Relaxed structures from a DFT study of an adlayer of Cp on Mo/N-terminated β-Mo2N(001)

They can include metastable forms and reference structures, such as a clean host or a free molecule. Learned potentials proposed many of the starting structures, and made any amorphous part.

A slab (C5H5Mo108N54), relaxed in rev-vdW-DF2 with the first 108 atoms held:
172
Lattice="12.7318 0 0 0 12.7318 0 0 0 27.5" pbc="T T F"
Mo 2.132 0 6
Mo 6.376 0 6
Mo 10.62 0 6
Mo 2.132 4.244 6
Mo 6.376 4.244 6
Mo 10.62 4.244 6
Mo 2.132 8.488 6
Mo 6.376 8.488 6
Mo 10.62 8.488 6
N 0.01 0 6.094
N 4.254 0 6.094
N 8.498 0 6.094
N 0.01 4.244 6.094
N 4.254 4.244 6.094
N 8.498 4.244 6.094
N 0.01 8.488 6.094
N 4.254 8.488 6.094
N 8.498 8.488 6.094
Mo 0.01 2.122 6.189
Mo 4.254 2.122 6.189
Mo 8.498 2.122 6.189
Mo 0.01 6.366 6.189
Mo 4.254 6.366 6.189
Mo 8.498 6.366 6.189
Mo 0.01 10.61 6.189
Mo 4.254 10.61 6.189
Mo 8.498 10.61 6.189
Mo 2.132 2.122 7.997
Mo 6.376 2.122 7.997
Mo 10.62 2.122 7.997
Mo 2.132 6.366 7.997
Mo 6.376 6.366 7.997
Mo 10.62 6.366 7.997
Mo 2.132 10.61 7.997
Mo 6.376 10.61 7.997
Mo 10.62 10.61 7.997
N 2.132 0 8.091
N 6.376 0 8.091
N 10.62 0 8.091
N 2.132 4.244 8.091
N 6.376 4.244 8.091
N 10.62 4.244 8.091
N 2.132 8.488 8.091
N 6.376 8.488 8.091
N 10.62 8.488 8.091
Mo 0.01 0 8.185
Mo 4.254 0 8.185
Mo 8.498 0 8.185
Mo 0.01 4.244 8.185
Mo 4.254 4.244 8.185
Mo 8.498 4.244 8.185
Mo 0.01 8.488 8.185
Mo 4.254 8.488 8.185
Mo 8.498 8.488 8.185
Mo 0.01 2.122 9.993
Mo 4.254 2.122 9.993
Mo 8.498 2.122 9.993
Mo 0.01 6.366 9.993
Mo 4.254 6.366 9.993
Mo 8.498 6.366 9.993
Mo 0.01 10.61 9.993
Mo 4.254 10.61 9.993
Mo 8.498 10.61 9.993
N 2.132 2.122 10.088
N 6.376 2.122 10.088
N 10.62 2.122 10.088
N 2.132 6.366 10.088
N 6.376 6.366 10.088
N 10.62 6.366 10.088
N 2.132 10.61 10.088
N 6.376 10.61 10.088
N 10.62 10.61 10.088
Mo 2.132 0 10.182
Mo 6.376 0 10.182
Mo 10.62 0 10.182
Mo 2.132 4.244 10.182
Mo 6.376 4.244 10.182
Mo 10.62 4.244 10.182
Mo 2.132 8.488 10.182
Mo 6.376 8.488 10.182
Mo 10.62 8.488 10.182
Mo 0.01 0 11.99
Mo 4.254 0 11.99
Mo 8.498 0 11.99
Mo 0.01 4.244 11.99
Mo 4.254 4.244 11.99
Mo 8.498 4.244 11.99
Mo 0.01 8.488 11.99
Mo 4.254 8.488 11.99
Mo 8.498 8.488 11.99
N 0.01 2.122 12.084
N 4.254 2.122 12.084
N 8.498 2.122 12.084
N 0.01 6.366 12.084
N 4.254 6.366 12.084
N 8.498 6.366 12.084
N 0.01 10.61 12.084
N 4.254 10.61 12.084
N 8.498 10.61 12.084
Mo 2.132 2.122 12.178
Mo 6.376 2.122 12.178
Mo 10.62 2.122 12.178
Mo 2.132 6.366 12.178
Mo 6.376 6.366 12.178
Mo 10.62 6.366 12.178
Mo 2.132 10.61 12.178
Mo 6.376 10.61 12.178
Mo 10.62 10.61 12.178
N 4.254 4.239 14.042
N 4.251 8.494 14.037
N 0.009 0.003 14.056
Mo 2.132 0.015 14.147
N 8.499 -0.001 14.055
Mo 10.621 0.005 14.143
N 0.012 4.248 14.06
Mo 6.369 4.239 14.133
N 8.494 4.25 14.055
N 0.011 8.485 14.058
Mo 2.149 8.503 14.133
Mo 6.352 8.477 14.142
N 8.493 8.481 14.057
N 4.254 12.725 14.052
Mo 6.379 12.727 14.141
Mo 2.149 4.238 14.156
Mo 10.622 4.262 14.151
Mo 4.243 6.376 14.241
Mo 10.617 8.472 14.156
Mo 0.03 2.127 14.259
Mo 4.263 2.119 14.252
Mo 8.485 2.118 14.259
Mo 8.527 6.362 14.26
Mo 12.69 6.37 14.252
Mo 0.028 10.613 14.258
Mo 4.253 10.599 14.264
Mo 8.468 10.604 14.259
Mo 4.256 0.005 16.043
Mo 2.136 2.133 15.979
Mo 6.388 2.105 15.971
Mo 10.623 2.115 15.96
Mo 2.183 6.387 15.996
Mo 10.616 6.365 15.973
Mo 2.105 10.636 15.965
Mo 6.388 10.611 15.972
Mo 10.614 10.623 15.957
Mo 0.027 0.003 16.054
Mo 0 4.239 16.055
Mo 8.558 4.208 16.05
Mo 4.277 4.306 16.076
Mo 6.299 6.362 16.078
Mo 4.228 8.366 16.138
Mo 8.53 8.505 16.05
Mo 12.685 8.507 16.053
Mo 8.487 12.724 16.053
N 6.443 4.181 16.248
N 6.398 8.521 16.242
N 2.07 8.558 16.246
N 2.143 0.023 16.319
N 10.624 0.003 16.298
N 2.126 4.24 16.288
N 10.646 4.245 16.339
N 10.605 8.492 16.349
N 6.372 12.719 16.316
C 4.673 5.758 17.817
C 3.628 6.801 17.83
H 2.559 6.533 18.093
H 4.423 4.707 18.172
C 5.878 6.362 18.405
C 4.203 7.985 18.476
H 6.728 5.801 18.794
C 5.535 7.671 18.821
H 3.635 8.82 18.884
H 6.221 8.359 19.317

A slab (C5H5Mo108N54), relaxed in rev-vdW-DF2 with the first 108 atoms held:
172
Lattice="12.7318 0 0 0 12.7318 0 0 0 27.5" pbc="T T F"
Mo 2.132 0 6
Mo 6.376 0 6
Mo 10.62 0 6
Mo 2.132 4.244 6
Mo 6.376 4.244 6
Mo 10.62 4.244 6
Mo 2.132 8.488 6
Mo 6.376 8.488 6
Mo 10.62 8.488 6
N 0.01 0 6.094
N 4.254 0 6.094
N 8.498 0 6.094
N 0.01 4.244 6.094
N 4.254 4.244 6.094
N 8.498 4.244 6.094
N 0.01 8.488 6.094
N 4.254 8.488 6.094
N 8.498 8.488 6.094
Mo 0.01 2.122 6.189
Mo 4.254 2.122 6.189
Mo 8.498 2.122 6.189
Mo 0.01 6.366 6.189
Mo 4.254 6.366 6.189
Mo 8.498 6.366 6.189
Mo 0.01 10.61 6.189
Mo 4.254 10.61 6.189
Mo 8.498 10.61 6.189
Mo 2.132 2.122 7.997
Mo 6.376 2.122 7.997
Mo 10.62 2.122 7.997
Mo 2.132 6.366 7.997
Mo 6.376 6.366 7.997
Mo 10.62 6.366 7.997
Mo 2.132 10.61 7.997
Mo 6.376 10.61 7.997
Mo 10.62 10.61 7.997
N 2.132 0 8.091
N 6.376 0 8.091
N 10.62 0 8.091
N 2.132 4.244 8.091
N 6.376 4.244 8.091
N 10.62 4.244 8.091
N 2.132 8.488 8.091
N 6.376 8.488 8.091
N 10.62 8.488 8.091
Mo 0.01 0 8.185
Mo 4.254 0 8.185
Mo 8.498 0 8.185
Mo 0.01 4.244 8.185
Mo 4.254 4.244 8.185
Mo 8.498 4.244 8.185
Mo 0.01 8.488 8.185
Mo 4.254 8.488 8.185
Mo 8.498 8.488 8.185
Mo 0.01 2.122 9.993
Mo 4.254 2.122 9.993
Mo 8.498 2.122 9.993
Mo 0.01 6.366 9.993
Mo 4.254 6.366 9.993
Mo 8.498 6.366 9.993
Mo 0.01 10.61 9.993
Mo 4.254 10.61 9.993
Mo 8.498 10.61 9.993
N 2.132 2.122 10.088
N 6.376 2.122 10.088
N 10.62 2.122 10.088
N 2.132 6.366 10.088
N 6.376 6.366 10.088
N 10.62 6.366 10.088
N 2.132 10.61 10.088
N 6.376 10.61 10.088
N 10.62 10.61 10.088
Mo 2.132 0 10.182
Mo 6.376 0 10.182
Mo 10.62 0 10.182
Mo 2.132 4.244 10.182
Mo 6.376 4.244 10.182
Mo 10.62 4.244 10.182
Mo 2.132 8.488 10.182
Mo 6.376 8.488 10.182
Mo 10.62 8.488 10.182
Mo 0.01 0 11.99
Mo 4.254 0 11.99
Mo 8.498 0 11.99
Mo 0.01 4.244 11.99
Mo 4.254 4.244 11.99
Mo 8.498 4.244 11.99
Mo 0.01 8.488 11.99
Mo 4.254 8.488 11.99
Mo 8.498 8.488 11.99
N 0.01 2.122 12.084
N 4.254 2.122 12.084
N 8.498 2.122 12.084
N 0.01 6.366 12.084
N 4.254 6.366 12.084
N 8.498 6.366 12.084
N 0.01 10.61 12.084
N 4.254 10.61 12.084
N 8.498 10.61 12.084
Mo 2.132 2.122 12.178
Mo 6.376 2.122 12.178
Mo 10.62 2.122 12.178
Mo 2.132 6.366 12.178
Mo 6.376 6.366 12.178
Mo 10.62 6.366 12.178
Mo 2.132 10.61 12.178
Mo 6.376 10.61 12.178
Mo 10.62 10.61 12.178
N 0.011 8.486 14.04
N 0.01 12.726 14.038
N 0.01 4.232 14.054
Mo 2.132 4.246 14.144
N 4.255 4.245 14.057
Mo 6.376 4.242 14.146
N 8.497 4.245 14.057
Mo 10.619 4.245 14.143
Mo 2.122 8.473 14.135
N 4.253 8.49 14.056
N 8.5 8.491 14.056
Mo 10.63 8.473 14.132
Mo 2.121 12.73 14.126
N 4.255 12.727 14.056
N 8.496 12.727 14.057
Mo 10.63 12.728 14.13
Mo 0.009 6.351 14.248
Mo 6.376 8.502 14.152
Mo 6.375 12.721 14.157
Mo 0.009 2.107 14.269
Mo 4.247 2.123 14.26
Mo 8.505 2.123 14.26
Mo 4.238 6.367 14.26
Mo 8.514 6.366 14.26
Mo 0.013 10.62 14.276
Mo 4.277 10.609 14.258
Mo 8.48 10.609 14.261
Mo 2.147 2.135 15.967
Mo 6.376 2.128 15.962
Mo 10.604 2.135 15.968
Mo 0.009 4.237 16.047
Mo 2.128 6.363 15.973
Mo 6.375 6.364 15.958
Mo 10.623 6.363 15.972
Mo 2.046 10.616 16.008
Mo 6.376 10.608 15.971
Mo 10.708 10.614 16.014
Mo 0.005 0.027 16.108
Mo 4.285 0.019 16.051
Mo 8.462 0.02 16.051
Mo 4.25 4.244 16.056
Mo 8.499 4.244 16.056
Mo 0.009 8.489 16.087
Mo 4.281 8.469 16.051
Mo 8.465 8.465 16.051
N 2.166 0.039 16.23
N 10.579 0.04 16.234
N 6.374 0.001 16.345
N 2.127 4.247 16.309
N 6.375 4.246 16.307
N 10.623 4.246 16.309
N 2.162 8.459 16.261
N 6.374 8.489 16.339
N 10.586 8.455 16.256
C 12.695 9.804 17.972
C 1.155 10.629 18.165
C 11.507 10.627 18.199
H 12.698 8.71 18.262
C 0.665 11.96 18.498
C 12.005 11.956 18.519
H 2.069 10.219 18.608
H 10.599 10.222 18.656
H 1.296 0.064 18.8
H 11.38 0.062 18.826

A slab (C5H5Mo108N54), relaxed in rev-vdW-DF2 with the first 108 atoms held:
172
Lattice="12.7318 0 0 0 12.7318 0 0 0 27.5" pbc="T T F"
Mo 2.132 0 6
Mo 6.376 0 6
Mo 10.62 0 6
Mo 2.132 4.244 6
Mo 6.376 4.244 6
Mo 10.62 4.244 6
Mo 2.132 8.488 6
Mo 6.376 8.488 6
Mo 10.62 8.488 6
N 0.01 0 6.094
N 4.254 0 6.094
N 8.498 0 6.094
N 0.01 4.244 6.094
N 4.254 4.244 6.094
N 8.498 4.244 6.094
N 0.01 8.488 6.094
N 4.254 8.488 6.094
N 8.498 8.488 6.094
Mo 0.01 2.122 6.189
Mo 4.254 2.122 6.189
Mo 8.498 2.122 6.189
Mo 0.01 6.366 6.189
Mo 4.254 6.366 6.189
Mo 8.498 6.366 6.189
Mo 0.01 10.61 6.189
Mo 4.254 10.61 6.189
Mo 8.498 10.61 6.189
Mo 2.132 2.122 7.997
Mo 6.376 2.122 7.997
Mo 10.62 2.122 7.997
Mo 2.132 6.366 7.997
Mo 6.376 6.366 7.997
Mo 10.62 6.366 7.997
Mo 2.132 10.61 7.997
Mo 6.376 10.61 7.997
Mo 10.62 10.61 7.997
N 2.132 0 8.091
N 6.376 0 8.091
N 10.62 0 8.091
N 2.132 4.244 8.091
N 6.376 4.244 8.091
N 10.62 4.244 8.091
N 2.132 8.488 8.091
N 6.376 8.488 8.091
N 10.62 8.488 8.091
Mo 0.01 0 8.185
Mo 4.254 0 8.185
Mo 8.498 0 8.185
Mo 0.01 4.244 8.185
Mo 4.254 4.244 8.185
Mo 8.498 4.244 8.185
Mo 0.01 8.488 8.185
Mo 4.254 8.488 8.185
Mo 8.498 8.488 8.185
Mo 0.01 2.122 9.993
Mo 4.254 2.122 9.993
Mo 8.498 2.122 9.993
Mo 0.01 6.366 9.993
Mo 4.254 6.366 9.993
Mo 8.498 6.366 9.993
Mo 0.01 10.61 9.993
Mo 4.254 10.61 9.993
Mo 8.498 10.61 9.993
N 2.132 2.122 10.088
N 6.376 2.122 10.088
N 10.62 2.122 10.088
N 2.132 6.366 10.088
N 6.376 6.366 10.088
N 10.62 6.366 10.088
N 2.132 10.61 10.088
N 6.376 10.61 10.088
N 10.62 10.61 10.088
Mo 2.132 0 10.182
Mo 6.376 0 10.182
Mo 10.62 0 10.182
Mo 2.132 4.244 10.182
Mo 6.376 4.244 10.182
Mo 10.62 4.244 10.182
Mo 2.132 8.488 10.182
Mo 6.376 8.488 10.182
Mo 10.62 8.488 10.182
Mo 0.01 0 11.99
Mo 4.254 0 11.99
Mo 8.498 0 11.99
Mo 0.01 4.244 11.99
Mo 4.254 4.244 11.99
Mo 8.498 4.244 11.99
Mo 0.01 8.488 11.99
Mo 4.254 8.488 11.99
Mo 8.498 8.488 11.99
N 0.01 2.122 12.084
N 4.254 2.122 12.084
N 8.498 2.122 12.084
N 0.01 6.366 12.084
N 4.254 6.366 12.084
N 8.498 6.366 12.084
N 0.01 10.61 12.084
N 4.254 10.61 12.084
N 8.498 10.61 12.084
Mo 2.132 2.122 12.178
Mo 6.376 2.122 12.178
Mo 10.62 2.122 12.178
Mo 2.132 6.366 12.178
Mo 6.376 6.366 12.178
Mo 10.62 6.366 12.178
Mo 2.132 10.61 12.178
Mo 6.376 10.61 12.178
Mo 10.62 10.61 12.178
N 8.495 4.25 14.038
N 8.496 8.491 14.04
N 0.011 -0.001 14.057
Mo 2.132 0.003 14.146
N 4.253 -0.001 14.057
N 8.498 0.012 14.054
Mo 10.621 0 14.142
N 0.009 4.249 14.058
N 4.25 4.249 14.056
Mo 6.385 4.245 14.123
Mo 10.607 4.25 14.133
N 0.007 8.485 14.056
N 4.253 8.486 14.056
Mo 6.386 8.503 14.136
Mo 10.609 8.502 14.131
Mo 6.376 12.73 14.145
Mo 2.131 4.256 14.157
Mo 2.131 8.474 14.152
Mo 8.5 10.625 14.249
Mo 0.002 2.122 14.261
Mo 4.261 2.121 14.26
Mo 8.499 2.137 14.269
Mo 0.025 6.368 14.262
Mo 4.227 6.367 14.256
Mo 8.49 6.357 14.277
Mo 4.269 10.609 14.259
Mo 12.726 10.61 14.26
Mo 8.502 0.006 16.047
Mo 2.131 2.116 15.963
Mo 6.36 2.109 15.966
Mo 10.635 2.109 15.968
Mo 2.13 6.368 15.971
Mo 6.457 6.359 16.005
Mo 10.53 6.364 16.019
Mo 2.132 10.612 15.958
Mo 6.378 10.613 15.973
Mo 10.618 10.613 15.971
Mo 0.01 0.001 16.056
Mo 4.259 -0.001 16.056
Mo 0.046 4.224 16.052
Mo 4.224 4.225 16.05
Mo 8.506 4.221 16.108
Mo 0.046 8.511 16.052
Mo 4.229 8.507 16.051
Mo 8.498 8.486 16.086
N 6.345 4.206 16.228
N 10.664 4.203 16.238
N 2.135 4.244 16.345
N 2.137 8.487 16.34
N 6.348 8.515 16.261
N 10.656 8.523 16.254
N 2.135 12.73 16.307
N 6.383 12.728 16.31
N 10.619 12.73 16.308
C 8.588 7.175 17.978
C 7.396 6.347 18.149
C 9.772 6.354 18.221
H 8.581 8.268 18.264
C 7.88 5.016 18.49
C 9.272 5.025 18.533
H 6.473 6.758 18.577
H 10.683 6.755 18.676
H 7.247 4.181 18.787
H 9.896 4.187 18.841

A slab (C5H5Mo108N54), relaxed in rev-vdW-DF2 with the first 108 atoms held:
172
Lattice="12.7318 0 0 0 12.7318 0 0 0 27.5" pbc="T T F"
Mo 2.132 0 6
Mo 6.376 0 6
Mo 10.62 0 6
Mo 2.132 4.244 6
Mo 6.376 4.244 6
Mo 10.62 4.244 6
Mo 2.132 8.488 6
Mo 6.376 8.488 6
Mo 10.62 8.488 6
N 0.01 0 6.094
N 4.254 0 6.094
N 8.498 0 6.094
N 0.01 4.244 6.094
N 4.254 4.244 6.094
N 8.498 4.244 6.094
N 0.01 8.488 6.094
N 4.254 8.488 6.094
N 8.498 8.488 6.094
Mo 0.01 2.122 6.189
Mo 4.254 2.122 6.189
Mo 8.498 2.122 6.189
Mo 0.01 6.366 6.189
Mo 4.254 6.366 6.189
Mo 8.498 6.366 6.189
Mo 0.01 10.61 6.189
Mo 4.254 10.61 6.189
Mo 8.498 10.61 6.189
Mo 2.132 2.122 7.997
Mo 6.376 2.122 7.997
Mo 10.62 2.122 7.997
Mo 2.132 6.366 7.997
Mo 6.376 6.366 7.997
Mo 10.62 6.366 7.997
Mo 2.132 10.61 7.997
Mo 6.376 10.61 7.997
Mo 10.62 10.61 7.997
N 2.132 0 8.091
N 6.376 0 8.091
N 10.62 0 8.091
N 2.132 4.244 8.091
N 6.376 4.244 8.091
N 10.62 4.244 8.091
N 2.132 8.488 8.091
N 6.376 8.488 8.091
N 10.62 8.488 8.091
Mo 0.01 0 8.185
Mo 4.254 0 8.185
Mo 8.498 0 8.185
Mo 0.01 4.244 8.185
Mo 4.254 4.244 8.185
Mo 8.498 4.244 8.185
Mo 0.01 8.488 8.185
Mo 4.254 8.488 8.185
Mo 8.498 8.488 8.185
Mo 0.01 2.122 9.993
Mo 4.254 2.122 9.993
Mo 8.498 2.122 9.993
Mo 0.01 6.366 9.993
Mo 4.254 6.366 9.993
Mo 8.498 6.366 9.993
Mo 0.01 10.61 9.993
Mo 4.254 10.61 9.993
Mo 8.498 10.61 9.993
N 2.132 2.122 10.088
N 6.376 2.122 10.088
N 10.62 2.122 10.088
N 2.132 6.366 10.088
N 6.376 6.366 10.088
N 10.62 6.366 10.088
N 2.132 10.61 10.088
N 6.376 10.61 10.088
N 10.62 10.61 10.088
Mo 2.132 0 10.182
Mo 6.376 0 10.182
Mo 10.62 0 10.182
Mo 2.132 4.244 10.182
Mo 6.376 4.244 10.182
Mo 10.62 4.244 10.182
Mo 2.132 8.488 10.182
Mo 6.376 8.488 10.182
Mo 10.62 8.488 10.182
Mo 0.01 0 11.99
Mo 4.254 0 11.99
Mo 8.498 0 11.99
Mo 0.01 4.244 11.99
Mo 4.254 4.244 11.99
Mo 8.498 4.244 11.99
Mo 0.01 8.488 11.99
Mo 4.254 8.488 11.99
Mo 8.498 8.488 11.99
N 0.01 2.122 12.084
N 4.254 2.122 12.084
N 8.498 2.122 12.084
N 0.01 6.366 12.084
N 4.254 6.366 12.084
N 8.498 6.366 12.084
N 0.01 10.61 12.084
N 4.254 10.61 12.084
N 8.498 10.61 12.084
Mo 2.132 2.122 12.178
Mo 6.376 2.122 12.178
Mo 10.62 2.122 12.178
Mo 2.132 6.366 12.178
Mo 6.376 6.366 12.178
Mo 10.62 6.366 12.178
Mo 2.132 10.61 12.178
Mo 6.376 10.61 12.178
Mo 10.62 10.61 12.178
N 0.007 8.486 14.04
N 0.005 12.726 14.038
Mo 10.627 0 14.121
N 0.01 4.233 14.054
Mo 2.133 4.244 14.142
N 4.255 4.245 14.057
Mo 6.377 4.242 14.146
N 8.497 4.245 14.057
Mo 10.62 4.247 14.145
Mo 2.122 8.473 14.129
N 4.25 8.492 14.056
N 8.497 8.49 14.056
Mo 10.63 8.473 14.138
Mo 2.118 12.726 14.136
N 4.251 12.727 14.058
N 8.493 12.728 14.055
Mo 0.012 6.352 14.25
Mo 6.375 8.502 14.152
Mo 6.375 12.72 14.156
Mo 0.011 2.107 14.269
Mo 4.246 2.122 14.261
Mo 8.505 2.124 14.26
Mo 4.238 6.366 14.26
Mo 8.514 6.367 14.259
Mo 4.268 10.609 14.263
Mo 8.467 10.609 14.255
Mo 12.73 10.62 14.276
Mo 8.468 0.019 16.05
Mo 2.147 2.136 15.968
Mo 6.374 2.128 15.962
Mo 10.603 2.135 15.966
Mo 0.015 4.238 16.047
Mo 2.13 6.363 15.971
Mo 6.376 6.364 15.958
Mo 10.622 6.362 15.974
Mo 2.039 10.612 16.023
Mo 6.373 10.608 15.972
Mo 10.701 10.619 16.004
Mo 0.022 0.025 16.109
Mo 4.291 0.021 16.052
Mo 4.255 4.244 16.055
Mo 8.504 4.245 16.056
Mo 0.01 8.494 16.085
Mo 4.293 8.464 16.052
Mo 8.475 8.471 16.051
N 2.178 0.042 16.241
N 10.591 0.037 16.224
N 6.38 0.001 16.345
N 2.132 4.245 16.308
N 6.379 4.246 16.307
N 10.628 4.247 16.31
N 2.171 8.452 16.252
N 6.383 8.489 16.34
N 10.594 8.461 16.264
C 0.13 9.808 17.97
C 11.665 10.633 18.132
C 1.31 10.632 18.229
H 0.125 8.716 18.258
C 0.803 11.958 18.538
C 12.144 11.965 18.482
H 10.748 10.215 18.567
H 2.218 10.235 18.693
H 11.506 0.064 18.779
H 1.422 0.066 18.851

A slab (C10H10Mo108N54), relaxed in rev-vdW-DF2 with the first 108 atoms held:
182
Lattice="12.7318 0 0 0 12.7318 0 0 0 27.5" pbc="T T F"
Mo 2.132 0 6
Mo 6.376 0 6
Mo 10.62 0 6
Mo 2.132 4.244 6
Mo 6.376 4.244 6
Mo 10.62 4.244 6
Mo 2.132 8.488 6
Mo 6.376 8.488 6
Mo 10.62 8.488 6
N 0.01 0 6.094
N 4.254 0 6.094
N 8.498 0 6.094
N 0.01 4.244 6.094
N 4.254 4.244 6.094
N 8.498 4.244 6.094
N 0.01 8.488 6.094
N 4.254 8.488 6.094
N 8.498 8.488 6.094
Mo 0.01 2.122 6.189
Mo 4.254 2.122 6.189
Mo 8.498 2.122 6.189
Mo 0.01 6.366 6.189
Mo 4.254 6.366 6.189
Mo 8.498 6.366 6.189
Mo 0.01 10.61 6.189
Mo 4.254 10.61 6.189
Mo 8.498 10.61 6.189
Mo 2.132 2.122 7.997
Mo 6.376 2.122 7.997
Mo 10.62 2.122 7.997
Mo 2.132 6.366 7.997
Mo 6.376 6.366 7.997
Mo 10.62 6.366 7.997
Mo 2.132 10.61 7.997
Mo 6.376 10.61 7.997
Mo 10.62 10.61 7.997
N 2.132 0 8.091
N 6.376 0 8.091
N 10.62 0 8.091
N 2.132 4.244 8.091
N 6.376 4.244 8.091
N 10.62 4.244 8.091
N 2.132 8.488 8.091
N 6.376 8.488 8.091
N 10.62 8.488 8.091
Mo 0.01 0 8.185
Mo 4.254 0 8.185
Mo 8.498 0 8.185
Mo 0.01 4.244 8.185
Mo 4.254 4.244 8.185
Mo 8.498 4.244 8.185
Mo 0.01 8.488 8.185
Mo 4.254 8.488 8.185
Mo 8.498 8.488 8.185
Mo 0.01 2.122 9.993
Mo 4.254 2.122 9.993
Mo 8.498 2.122 9.993
Mo 0.01 6.366 9.993
Mo 4.254 6.366 9.993
Mo 8.498 6.366 9.993
Mo 0.01 10.61 9.993
Mo 4.254 10.61 9.993
Mo 8.498 10.61 9.993
N 2.132 2.122 10.088
N 6.376 2.122 10.088
N 10.62 2.122 10.088
N 2.132 6.366 10.088
N 6.376 6.366 10.088
N 10.62 6.366 10.088
N 2.132 10.61 10.088
N 6.376 10.61 10.088
N 10.62 10.61 10.088
Mo 2.132 0 10.182
Mo 6.376 0 10.182
Mo 10.62 0 10.182
Mo 2.132 4.244 10.182
Mo 6.376 4.244 10.182
Mo 10.62 4.244 10.182
Mo 2.132 8.488 10.182
Mo 6.376 8.488 10.182
Mo 10.62 8.488 10.182
Mo 0.01 0 11.99
Mo 4.254 0 11.99
Mo 8.498 0 11.99
Mo 0.01 4.244 11.99
Mo 4.254 4.244 11.99
Mo 8.498 4.244 11.99
Mo 0.01 8.488 11.99
Mo 4.254 8.488 11.99
Mo 8.498 8.488 11.99
N 0.01 2.122 12.084
N 4.254 2.122 12.084
N 8.498 2.122 12.084
N 0.01 6.366 12.084
N 4.254 6.366 12.084
N 8.498 6.366 12.084
N 0.01 10.61 12.084
N 4.254 10.61 12.084
N 8.498 10.61 12.084
Mo 2.132 2.122 12.178
Mo 6.376 2.122 12.178
Mo 10.62 2.122 12.178
Mo 2.132 6.366 12.178
Mo 6.376 6.366 12.178
Mo 10.62 6.366 12.178
Mo 2.132 10.61 12.178
Mo 6.376 10.61 12.178
Mo 10.62 10.61 12.178
N 8.503 0.002 14.05
N 8.505 4.233 14.041
N 0.007 4.254 14.049
N 0.006 8.474 14.047
N 8.492 8.492 14.032
N 0.012 12.726 14.033
N 4.253 0.007 14.058
Mo 6.374 0.033 14.149
N 4.255 4.246 14.061
Mo 10.635 4.227 14.107
N 4.255 8.487 14.056
Mo 6.388 8.502 14.125
Mo 10.594 8.482 14.128
Mo 2.119 12.729 14.147
Mo 10.63 12.721 14.129
Mo 0.014 2.127 14.241
Mo 4.321 2.133 14.249
Mo 6.403 4.23 14.169
Mo 2.107 4.269 14.161
Mo 4.19 6.374 14.248
Mo 8.507 6.374 14.24
Mo 2.13 8.483 14.153
Mo 12.708 10.599 14.245
Mo 8.48 2.12 14.256
Mo 0.044 6.354 14.262
Mo 4.249 10.617 14.254
Mo 8.512 10.597 14.257
Mo 2.095 2.13 15.993
Mo 6.383 2.126 15.982
Mo 4.301 4.262 16.049
Mo 2.151 6.391 15.978
Mo 6.425 6.405 15.993
Mo 0.032 8.506 16.033
Mo 2.127 10.632 15.97
Mo 6.342 10.636 15.955
Mo 10.62 10.594 15.969
Mo 8.445 12.704 16.039
Mo 12.709 0.04 16.067
Mo 10.719 2.101 16.07
Mo 0.113 4.1 16.145
Mo 8.477 4.325 16.066
Mo 10.532 6.361 16.064
Mo 8.481 8.377 16.127
Mo 4.184 8.512 16.051
Mo 4.282 12.725 16.053
N 10.665 4.21 16.177
N 10.639 8.508 16.231
N 6.312 8.564 16.232
N 6.366 0.023 16.348
N 6.382 4.245 16.326
N 2.232 4.313 16.3
N 2.145 12.725 16.271
N 10.554 12.659 16.251
N 2.101 8.513 16.351
C 12.343 1.48 17.79
C 0.643 2.538 17.821
C 8.932 5.781 17.815
C 7.868 6.809 17.826
H 12.617 0.423 18.131
H 1.713 2.271 18.085
H 6.804 6.523 18.091
H 8.698 4.735 18.182
C 11.141 2.043 18.415
C 10.13 6.424 18.384
C 0.055 3.695 18.508
C 8.418 8.005 18.468
H 11.016 5.908 18.745
H 10.303 1.455 18.788
C 9.759 7.725 18.802
C 11.472 3.333 18.885
H 0.62 4.52 18.94
H 7.834 8.836 18.86
H 10.434 8.431 19.285
H 10.794 3.958 19.464
